Relaxed structures: Fd-3m Ge(100) on Pm-3m Mg3NF3(100)

1 cell of Ge(100) on 1 of Mg3NF3(100), with [01-1] along [010]; the film is strained by +4.5% and +4.5% in the plane and −4.0% along its normal. The learned potential PET-MAD placed the film on the substrate, for up to three pairs of terminations. DFT then relaxed up to 6 Å on each side of the interface, with the rest of the substrate held and the rest of the film rigid, and the same atoms of each slab alone.

The interface (F15Ge16H2Mg15N5), relaxed in r2SCAN+rVV10:
53
Lattice="4.1812 0 0 0 4.1812 0 0 0 56" pbc="T T F"
F 4.176 2.088 7.013
F 2.084 4.179 7.012
Mg 2.087 2.087 7.081
N 2.087 2.088 9.135
Mg 4.178 2.087 9.109
Mg 2.085 4.179 9.107
F 4.178 4.179 9.147
Mg 2.089 2.089 11.226
F 4.179 2.089 11.226
F 2.087 4.18 11.227
F 0 0 13.322
Mg 2.091 0 13.322
Mg 0 2.091 13.322
N 2.091 2.091 13.322
F 2.091 0 15.412
F 0 2.091 15.412
Mg 2.091 2.091 15.412
F 0 0 17.503
Mg 2.091 0 17.503
Mg 0 2.091 17.503
N 2.091 2.091 17.503
F 2.091 0 19.594
F 0 2.091 19.594
Mg 2.091 2.091 19.594
Mg 0.001 2.089 21.696
N 2.092 2.089 21.692
F 0.002 4.179 21.693
Mg 2.092 4.18 21.694
F 0.002 2.085 23.803
Mg 2.093 2.092 23.783
F 2.093 4.176 23.793
F 0.003 4.168 25.821
Mg 2.094 0.011 25.915
Mg 0.003 2.063 25.942
N 2.094 2.064 25.875
Ge 2.094 2.639 27.978
Ge 0.004 1.708 29.072
Ge 0.004 3.812 30.471
Ge 2.095 3.874 31.849
Ge 2.095 1.782 33.229
Ge 0.004 1.782 34.586
Ge 0.004 3.873 35.944
Ge 2.095 3.873 37.301
Ge 2.095 1.782 38.658
Ge 0.004 1.782 40.016
Ge 0.004 3.873 41.373
Ge 2.095 3.873 42.73
Ge 2.099 1.782 44.094
Ge 0.009 1.785 45.462
Ge 0.008 3.876 46.817
Ge 2.1 3.883 48.138
H 2.095 0.913 49.063
H 2.1 2.678 49.072

The strained slab of Fd-3m Ge(100) alone (Ge16H2), relaxed in r2SCAN+rVV10:
18
Lattice="4.1812 0 0 0 4.1812 0 0 0 34.56" pbc="T T F"
Ge 2.099 2.608 6.703
Ge 0.008 1.735 7.829
Ge 0.008 3.866 9.267
Ge 2.099 3.851 10.661
Ge 2.095 1.763 12.044
Ge 0.004 1.763 13.401
Ge 0.004 3.853 14.759
Ge 2.095 3.853 16.116
Ge 2.095 1.763 17.474
Ge 0.004 1.763 18.831
Ge 0.004 3.853 20.188
Ge 2.095 3.853 21.546
Ge 2.099 1.764 22.909
Ge 0.009 1.766 24.277
Ge 0.007 3.857 25.632
Ge 2.1 3.864 26.954
H 2.095 0.894 27.878
H 2.1 2.659 27.887

The interface (F15Ge16H2Mg15N5), relaxed in r2SCAN+rVV10:
53
Lattice="4.1812 0 0 0 4.1812 0 0 0 56" pbc="T T F"
F 4.177 4.178 6.621
Mg 4.176 2.087 6.831
Mg 2.086 4.178 6.831
N 2.085 2.088 6.869
Mg 2.087 2.088 8.961
F 4.178 2.087 8.968
F 2.086 4.179 8.969
F 0 0 11.075
N 2.09 2.09 11.07
Mg 4.18 2.089 11.063
Mg 2.091 4.18 11.062
F 2.091 0 13.165
F 0 2.091 13.165
Mg 2.091 2.091 13.165
F 0 0 15.256
Mg 2.091 0 15.256
Mg 0 2.091 15.256
N 2.091 2.091 15.256
F 2.091 0 17.346
F 0 2.091 17.346
Mg 2.091 2.091 17.346
F 0 0 19.437
Mg 2.091 0 19.437
Mg 0 2.091 19.437
N 2.091 2.091 19.437
F 2.091 0.008 21.544
F 0.001 2.099 21.543
Mg 2.092 2.099 21.539
F 0.002 0.015 23.632
Mg 2.093 0.016 23.634
N 2.092 2.105 23.643
Mg 0.002 2.104 23.666
F 0.002 2.116 25.712
Mg 2.093 2.142 25.715
F 2.093 4.165 25.835
Ge 2.096 0.854 28.135
Ge 0.006 4.145 29.199
Ge 0.006 2.096 30.629
Ge 2.097 2.116 32.021
Ge 2.098 0.027 33.396
Ge 0.007 0.027 34.754
Ge 0.007 2.118 36.111
Ge 2.098 2.118 37.468
Ge 2.098 0.027 38.826
Ge 0.007 0.027 40.183
Ge 0.007 2.118 41.54
Ge 2.098 2.118 42.898
Ge 2.102 0.027 44.261
Ge 0.011 0.03 45.629
Ge 0.01 2.12 46.984
Ge 2.102 2.128 48.306
H 2.102 0.923 49.239
H 2.098 3.34 49.23
